Relaxed structures from a DFT study of Fe on Si's site at the 30° Shockley partial in Si (Fd-3m)

They can include metastable forms and reference structures, such as a clean host or a free molecule. Learned potentials proposed many of the starting structures, and made any amorphous part.

The defect in the dipole's cell (FeSi575, charge -1, net moment 1 μB), relaxed in r2SCAN:
576
Lattice="20.5541 -18.8822 0.9265 19.5229 18.8822 -0.7957 0 0 15.3992" pbc="T T T"
Si 11.989 9.037 -0.32
Si 27.571 9.812 -0.269
Si 16.499 5.892 -0.152
Si 25.385 6.669 -0.17
Si 25.362 9.017 -0.183
Si 14.225 9.832 -0.215
Si 14.244 12.207 -0.207
Si 16.551 3.535 -0.083
Si 23.229 3.528 -0.062
Si 23.174 5.881 -0.12
Si 18.725 6.67 -0.122
Si 18.704 9.027 -0.142
Si 20.929 9.807 -0.136
Si 20.937 12.164 -0.112
Si 23.158 12.949 -0.135
Si 16.492 12.966 -0.129
Si 16.543 15.326 -0.067
Si 23.192 15.305 -0.073
Si 21.021 2.741 -0.04
Si 18.79 16.111 -0.032
Si 12.382 -0.412 0.141
Si 18.924 -0.396 0.085
Si 14.554 0.39 0.07
Si 21.133 0.387 0.067
Si 12.423 -2.781 0.265
Si 25.751 -2.748 0.269
Si 28.086 -6.657 0.41
Si 10.288 -6.04 0.432
Si 10.284 -3.73 0.434
Si 30.319 -5.831 0.512
Si 30.321 -3.442 0.456
Si 8.049 -6.736 0.552
Si 5.878 -2.775 0.666
Si 32.588 -2.698 0.808
Si 5.956 -0.394 0.842
Si 3.793 0.409 0.929
Si 39.522 -0.401 1.038
Si 37.32 0.4 1.069
Si 32.79 -0.349 1.214
Si 4.063 2.765 1.155
Si 6.332 3.531 1.24
Si 6.375 5.896 1.317
Si 33.103 3.605 1.419
Si 33.125 5.942 1.472
Si 8.625 6.65 1.519
Si 28.7 6.707 1.61
Si 28.687 9.046 1.631
Si 10.874 9.845 1.581
Si 9.188 -0.626 1.715
Si 10.951 2.695 1.68
Si 30.89 2.876 1.652
Si 13.135 5.884 1.68
Si 15.352 9.041 1.725
Si 13.174 3.519 1.763
Si 26.537 3.553 1.811
Si 19.842 5.882 1.813
Si 26.499 5.902 1.752
Si 15.365 6.677 1.754
Si 22.06 6.664 1.805
Si 22.036 9.017 1.787
Si 17.587 9.815 1.778
Si 24.253 9.799 1.751
Si 24.252 12.148 1.773
Si 17.601 12.176 1.799
Si 19.833 12.956 1.82
Si 17.68 2.746 1.867
Si 24.342 2.747 1.871
Si 19.898 3.527 1.874
Si 19.882 15.314 1.885
Si 22.11 16.108 1.874
Si 15.602 -0.399 2.044
Si 22.255 -0.4 2.004
Si 28.806 -0.376 1.998
Si 11.248 0.368 2.037
Si 17.808 0.393 2.008
Si 24.45 0.393 1.985
Si 17.954 -16.118 2.079
Si 20.182 -15.323 2.067
Si 20.233 -12.965 2.143
Si 20.176 -3.536 2.119
Si 15.726 -2.754 2.13
Si 22.393 -2.753 2.129
Si 15.814 -12.162 2.196
Si 22.464 -12.18 2.163
Si 15.817 -9.814 2.225
Si 22.482 -9.82 2.196
Si 18.033 -9.028 2.19
Si 24.715 -9.04 2.245
Si 18.013 -6.675 2.18
Si 24.705 -6.678 2.227
Si 13.569 -5.91 2.24
Si 20.229 -5.891 2.172
Si 13.528 -3.555 2.192
Si 26.898 -3.526 2.233
Si 11.386 -9.073 2.343
Si 26.936 -5.889 2.308
Si 9.17 -2.886 2.325
Si 29.121 -2.703 2.317
Si 30.876 0.615 2.258
Si 29.199 -9.849 2.404
Si 11.374 -6.734 2.368
Si 31.447 -6.655 2.466
Si 6.943 -5.961 2.496
Si 6.961 -3.621 2.542
Si 33.695 -5.894 2.648
Si 33.738 -3.529 2.711
Si 7.258 0.364 2.693
Si 36.007 -2.768 2.799
Si 2.714 -0.405 2.84
Si 0.522 0.4 2.88
Si 36.28 -0.411 3.003
Si 34.112 0.39 3.063
Si 7.477 2.706 3.148
Si 34.194 2.766 3.289
Si 32.024 6.715 3.419
Si 9.747 3.434 3.536
Si 29.792 3.715 3.549
Si 9.752 5.826 3.478
Si 29.784 6.023 3.549
Si 11.991 9.033 3.533
Si 11.987 6.652 3.579
Si 14.23 9.818 3.642
Si 27.581 9.808 3.584
Si 14.319 2.739 3.731
Si 27.651 2.773 3.732
Si 16.492 5.891 3.7
Si 23.18 5.885 3.732
Si 18.72 6.669 3.729
Si 25.39 6.678 3.683
Si 18.703 9.027 3.707
Si 25.365 9.027 3.669
Si 20.929 9.809 3.715
Si 14.251 12.185 3.658
Si 20.941 12.167 3.737
Si 16.494 12.958 3.729
Si 23.165 12.952 3.713
Si 21.024 2.744 3.813
Si 16.543 3.531 3.77
Si 23.231 3.531 3.792
Si 16.547 15.317 3.798
Si 23.211 15.31 3.772
Si 18.788 16.108 3.825
Si 18.951 -0.394 3.933
Si 25.524 -0.396 3.945
Si 21.152 0.391 3.923
Si 27.697 0.406 3.896
Si 21.273 -16.115 3.983
Si 16.879 -15.315 4.03
Si 23.515 -15.322 4.014
Si 19.055 -2.749 4.034
Si 12.23 -0.429 4.047
Si 14.444 0.388 3.953
Si 16.913 -12.959 4.102
Si 23.573 -12.962 4.091
Si 19.133 -12.173 4.078
Si 19.142 -9.816 4.111
Si 21.366 -9.033 4.118
Si 21.349 -6.676 4.106
Si 16.901 -5.892 4.106
Si 23.574 -5.896 4.137
Si 16.848 -3.539 4.055
Si 23.524 -3.539 4.076
Si 12.416 -2.776 4.123
Si 25.744 -2.744 4.122
Si 25.815 -12.186 4.159
Si 12.506 -9.837 4.242
Si 25.842 -9.818 4.184
Si 14.711 -9.031 4.161
Si 14.691 -6.682 4.155
Si 28.082 -9.037 4.302
Si 28.091 -6.657 4.257
Si 10.245 -5.918 4.29
Si 10.226 -3.557 4.298
Si 30.341 -3.447 4.297
Si 8.045 -6.728 4.405
Si 30.329 -5.835 4.354
Si 5.917 -2.797 4.51
Si 32.631 -2.73 4.637
Si 6.13 -0.432 4.63
Si 3.922 0.391 4.731
Si 30.939 0.611 4.718
Si 39.506 -0.406 4.927
Si 33.001 -0.398 4.971
Si 37.321 0.398 4.977
Si 4.081 2.755 4.995
Si 6.344 3.52 5.073
Si 33.136 3.612 5.242
Si 6.383 5.889 5.159
Si 33.138 5.948 5.317
Si 30.936 2.864 5.373
Si 8.629 6.648 5.364
Si 10.873 9.848 5.431
Si 10.922 2.681 5.546
Si 13.125 5.873 5.536
Si 28.696 6.724 5.512
Si 28.686 9.058 5.506
Si 13.158 3.504 5.619
Si 26.499 5.9 5.604
Si 15.359 6.668 5.61
Si 15.351 9.033 5.583
Si 22.035 9.018 5.638
Si 17.586 9.809 5.63
Si 24.251 9.801 5.603
Si 24.247 12.148 5.628
Si 29.003 -0.345 5.737
Si 17.684 2.749 5.715
Si 24.347 2.746 5.725
Si 19.9 3.53 5.725
Si 26.544 3.547 5.658
Si 19.844 5.885 5.663
Si 22.062 6.665 5.656
Si 17.606 12.169 5.652
Si 19.837 12.954 5.67
Si 19.89 15.312 5.735
Si 22.12 16.108 5.717
Si 17.831 0.396 5.84
Si 17.956 -16.115 5.938
Si 20.182 -15.317 5.923
Si 15.635 -0.399 5.855
Si 22.255 -0.399 5.876
Si 24.453 0.392 5.868
Si 20.234 -12.959 5.997
Si 15.824 -12.156 6.043
Si 22.464 -12.172 6.016
Si 22.486 -9.812 6.047
Si 18.037 -9.025 6.042
Si 18.013 -6.672 6.034
Si 20.23 -5.889 6.025
Si 13.534 -3.557 6.042
Si 20.177 -3.534 5.972
Si 15.732 -2.753 5.973
Si 22.393 -2.752 5.983
Si 11.091 0.348 5.987
Si 15.821 -9.807 6.076
Si 24.719 -9.031 6.097
Si 24.716 -6.667 6.076
Si 13.575 -5.909 6.085
Si 26.922 -3.505 6.077
Si 11.387 -9.069 6.172
Si 11.378 -6.733 6.171
Si 26.95 -5.874 6.153
Si 29.158 -2.683 6.15
Si 29.2 -9.85 6.253
Si 31.444 -6.651 6.32
Si 9.143 -2.877 6.304
Si 6.938 -5.967 6.357
Si 6.943 -3.628 6.424
Si 33.694 -5.899 6.503
Si 33.738 -3.536 6.573
Si 2.78 -0.404 6.645
Si 7.09 0.393 6.646
Si 36 -2.764 6.656
Si 0.589 0.399 6.702
Si 36.198 -0.401 6.885
Si 9.141 -0.623 6.958
Si 34.01 0.423 6.951
Si 7.446 2.724 7.018
Si 34.169 2.783 7.147
Si 9.744 5.833 7.332
Si 32.031 6.714 7.267
Si 9.731 3.444 7.392
Si 29.862 3.551 7.376
Si 29.831 5.904 7.387
Si 11.982 6.656 7.431
Si 11.988 9.038 7.385
Si 27.574 9.807 7.448
Si 25.385 6.674 7.533
Si 25.362 9.02 7.518
Si 14.227 9.824 7.497
Si 14.248 12.195 7.517
Si 14.331 2.738 7.578
Si 27.672 2.768 7.572
Si 16.55 3.536 7.62
Si 23.232 3.527 7.643
Si 16.497 5.893 7.551
Si 23.176 5.881 7.584
Si 18.724 6.671 7.58
Si 18.703 9.028 7.561
Si 20.928 9.809 7.567
Si 20.936 12.166 7.591
Si 16.495 12.959 7.577
Si 23.156 12.95 7.567
Si 16.552 15.317 7.648
Si 23.191 15.307 7.63
Si 27.882 0.424 7.691
Si 21.023 2.742 7.663
Si 18.797 16.11 7.673
Si 21.287 -16.114 7.829
Si 12.379 -0.412 7.842
Si 18.93 -0.394 7.796
Si 25.663 -0.386 7.765
Si 14.55 0.39 7.773
Si 21.141 0.388 7.788
Si 16.867 -15.316 7.884
Si 23.527 -15.323 7.855
Si 23.579 -12.963 7.936
Si 19.131 -12.172 7.931
Si 16.844 -3.536 7.908
Si 23.54 -3.529 7.923
Si 19.053 -2.748 7.887
Si 16.91 -12.959 7.955
Si 25.822 -12.191 8.004
Si 19.145 -9.815 7.962
Si 25.844 -9.821 8.032
Si 14.707 -9.034 8.012
Si 21.369 -9.029 7.969
Si 14.683 -6.684 8.008
Si 21.357 -6.671 7.955
Si 16.894 -5.89 7.958
Si 23.583 -5.888 7.986
Si 12.422 -2.781 7.966
Si 25.766 -2.74 7.967
Si 12.494 -9.823 8.092
Si 28.091 -6.654 8.107
Si 10.288 -6.039 8.135
Si 10.283 -3.73 8.135
Si 28.083 -9.035 8.15
Si 30.325 -5.823 8.207
Si 30.335 -3.43 8.153
Si 8.05 -6.74 8.26
Si 5.877 -2.776 8.368
Si 32.618 -2.719 8.488
Si 5.951 -0.393 8.544
Si 3.787 0.41 8.632
Si 39.559 -0.405 8.748
Si 37.372 0.397 8.792
Si 32.918 -0.387 8.854
Si 4.062 2.765 8.857
Si 6.331 3.532 8.94
Si 6.375 5.897 9.018
Si 33.118 3.601 9.117
Si 33.134 5.938 9.17
Si 8.624 6.653 9.218
Si 30.922 2.833 9.322
Si 28.721 6.673 9.339
Si 28.697 9.021 9.345
Si 10.872 9.856 9.282
Si 9.185 -0.625 9.414
Si 10.949 2.695 9.38
Si 13.134 5.884 9.382
Si 26.509 5.897 9.444
Si 15.352 9.039 9.435
Si 13.172 3.52 9.464
Si 26.554 3.551 9.498
Si 19.843 5.883 9.514
Si 15.364 6.676 9.459
Si 22.061 6.664 9.506
Si 22.037 9.017 9.488
Si 17.586 9.816 9.482
Si 24.253 9.799 9.453
Si 24.252 12.148 9.474
Si 17.601 12.176 9.507
Si 19.832 12.957 9.524
Si 17.681 2.746 9.567
Si 24.363 2.741 9.567
Si 19.899 3.527 9.576
Si 19.882 15.314 9.593
Si 22.109 16.108 9.578
Si 15.599 -0.4 9.745
Si 22.315 -0.393 9.708
Si 28.941 -0.354 9.69
Si 11.245 0.368 9.737
Si 17.805 0.393 9.711
Si 24.539 0.391 9.695
Si 17.96 -16.117 9.784
Si 20.185 -15.32 9.769
Si 20.236 -12.962 9.845
Si 20.187 -3.53 9.819
Si 15.725 -2.755 9.831
Si 22.407 -2.747 9.83
Si 15.82 -12.16 9.897
Si 22.466 -12.177 9.864
Si 15.821 -9.811 9.926
Si 22.485 -9.817 9.896
Si 18.037 -9.025 9.89
Si 24.718 -9.036 9.945
Si 18.018 -6.672 9.88
Si 24.712 -6.673 9.926
Si 13.569 -5.911 9.942
Si 20.236 -5.886 9.873
Si 13.527 -3.556 9.893
Si 26.915 -3.52 9.929
Si 31.054 0.58 9.87
Si 11.388 -9.075 10.049
Si 26.943 -5.883 10.005
Si 9.169 -2.886 10.026
Si 29.136 -2.692 10.017
Si 29.199 -9.845 10.105
Si 11.374 -6.735 10.07
Si 31.442 -6.64 10.173
Si 6.943 -5.961 10.2
Si 6.96 -3.621 10.243
Si 33.688 -5.872 10.36
Si 33.719 -3.5 10.432
Si 7.255 0.365 10.393
Si 36.002 -2.762 10.502
Si 2.715 -0.404 10.552
Si 0.524 0.4 10.599
Si 36.306 -0.414 10.713
Si 34.141 0.371 10.753
Si 7.476 2.707 10.848
Si 34.188 2.746 10.99
Si 32.027 6.697 11.12
Si 9.746 3.436 11.236
Si 9.751 5.828 11.177
Si 11.988 9.039 11.233
Si 29.85 3.589 11.287
Si 29.816 5.929 11.269
Si 11.985 6.656 11.278
Si 14.225 9.829 11.346
Si 27.585 9.799 11.286
Si 14.318 2.738 11.43
Si 27.661 2.785 11.42
Si 16.493 5.889 11.4
Si 23.185 5.88 11.428
Si 18.72 6.668 11.429
Si 25.396 6.671 11.379
Si 18.703 9.027 11.409
Si 25.369 9.02 11.366
Si 20.929 9.809 11.415
Si 14.241 12.201 11.365
Si 20.942 12.167 11.438
Si 16.487 12.965 11.433
Si 23.165 12.951 11.413
Si 21.032 2.742 11.509
Si 16.543 3.53 11.47
Si 23.241 3.526 11.486
Si 16.535 15.325 11.503
Si 23.213 15.309 11.474
Si 18.779 16.11 11.53
Si 18.962 -0.395 11.626
Si 21.168 0.389 11.611
Si 27.86 0.452 11.628
Si 21.272 -16.114 11.687
Si 16.867 -15.318 11.731
Si 23.515 -15.321 11.715
Si 19.058 -2.75 11.732
Si 12.227 -0.429 11.746
Si 25.658 -0.385 11.659
Si 14.44 0.387 11.651
Si 16.912 -12.964 11.805
Si 23.573 -12.962 11.792
Si 19.131 -12.172 11.78
Si 19.144 -9.815 11.812
Si 21.368 -9.029 11.818
Si 21.356 -6.67 11.806
Si 16.9 -5.895 11.805
Si 23.584 -5.887 11.837
Si 16.85 -3.541 11.754
Si 23.544 -3.527 11.776
Si 12.415 -2.776 11.823
Si 25.773 -2.739 11.825
Si 25.815 -12.185 11.86
Si 12.506 -9.851 11.942
Si 25.841 -9.818 11.884
Si 14.709 -9.039 11.862
Si 14.691 -6.688 11.855
Si 28.079 -9.034 12.002
Si 28.087 -6.654 11.959
Si 10.245 -5.92 11.991
Si 10.225 -3.558 11.997
Si 30.321 -3.43 12.011
Si 8.047 -6.735 12.106
Si 30.316 -5.82 12.061
Si 5.917 -2.794 12.21
Fe 30.611 0.505 12.181
Si 32.563 -2.616 12.313
Si 6.132 -0.431 12.332
Si 3.924 0.392 12.437
Si 32.734 -0.202 12.541
Si 39.487 -0.404 12.645
Si 37.295 0.4 12.699
Si 4.082 2.756 12.696
Si 6.345 3.521 12.774
Si 33.056 3.532 12.94
Si 6.384 5.89 12.859
Si 33.109 5.888 13.016
Si 30.904 2.567 13.139
Si 8.629 6.651 13.063
Si 10.872 9.854 13.13
Si 10.923 2.682 13.245
Si 13.125 5.874 13.233
Si 28.709 6.694 13.204
Si 28.692 9.035 13.201
Si 13.158 3.505 13.317
Si 26.503 5.893 13.302
Si 15.358 6.668 13.308
Si 15.35 9.033 13.279
Si 22.036 9.016 13.335
Si 17.586 9.811 13.329
Si 24.253 9.796 13.3
Si 24.249 12.144 13.326
Si 17.605 12.171 13.35
Si 17.686 2.747 13.412
Si 24.353 2.744 13.422
Si 19.902 3.528 13.42
Si 26.55 3.543 13.356
Si 19.845 5.883 13.36
Si 22.063 6.663 13.35
Si 19.837 12.955 13.369
Si 19.889 15.313 13.432
Si 22.119 16.108 13.417
Si 15.635 -0.401 13.549
Si 17.831 0.393 13.529
Si 24.475 0.389 13.542
Si 17.946 -16.114 13.639
Si 20.175 -15.318 13.625
Si 22.27 -0.401 13.558
Si 29.079 -0.25 13.641
Si 20.232 -12.96 13.697
Si 15.798 -12.188 13.743
Si 22.462 -12.172 13.716
Si 22.486 -9.812 13.746
Si 18.026 -9.038 13.741
Si 18.009 -6.681 13.733
Si 20.227 -5.894 13.724
Si 13.534 -3.559 13.74
Si 20.177 -3.537 13.669
Si 15.731 -2.755 13.671
Si 22.395 -2.754 13.678
Si 11.092 0.349 13.687
Si 15.809 -9.832 13.775
Si 24.719 -9.029 13.797
Si 24.718 -6.664 13.778
Si 13.574 -5.913 13.783
Si 26.935 -3.496 13.786
Si 11.387 -9.077 13.87
Si 11.378 -6.739 13.869
Si 26.951 -5.867 13.858
Si 29.16 -2.636 13.875
Si 29.2 -9.847 13.952
Si 31.437 -6.643 14.017
Si 9.144 -2.876 14.003
Si 6.937 -5.965 14.052
Si 6.944 -3.626 14.121
Si 33.672 -5.848 14.192
Si 33.693 -3.462 14.249
Si 2.777 -0.404 14.348
Si 7.095 0.394 14.346
Si 35.97 -2.744 14.352
Si 0.583 0.399 14.406
Si 36.077 -0.376 14.574
Si 33.837 0.439 14.614
Si 9.144 -0.623 14.658
Si 7.448 2.725 14.718
Si 34.142 2.78 14.849
Si 9.745 5.834 15.031
Si 32.019 6.696 14.961
Si 9.732 3.444 15.092
Si 29.851 3.508 15.063
Si 29.824 5.875 15.09
Si 11.983 6.656 15.129
Si 14.332 2.738 15.276
Si 27.649 2.77 15.292
Si 27.764 0.422 15.433
Si 21.285 -16.115 15.528
Si 25.582 -0.4 15.486
Si 16.847 -15.323 15.584
Si 23.526 -15.323 15.555
Si 23.578 -12.963 15.635
Si 19.122 -12.177 15.629
Si 16.841 -3.539 15.605
Si 23.529 -3.538 15.624
Si 19.05 -2.751 15.582
Si 16.9 -12.967 15.654
Si 25.821 -12.192 15.704
Si 19.14 -9.821 15.661
Si 25.843 -9.822 15.731
Si 14.701 -9.043 15.71
Si 21.364 -9.034 15.668
Si 14.68 -6.691 15.705
Si 21.35 -6.677 15.655
Si 16.89 -5.895 15.656
Si 23.576 -5.895 15.685
Si 12.489 -9.836 15.788
Si 28.081 -9.038 15.851
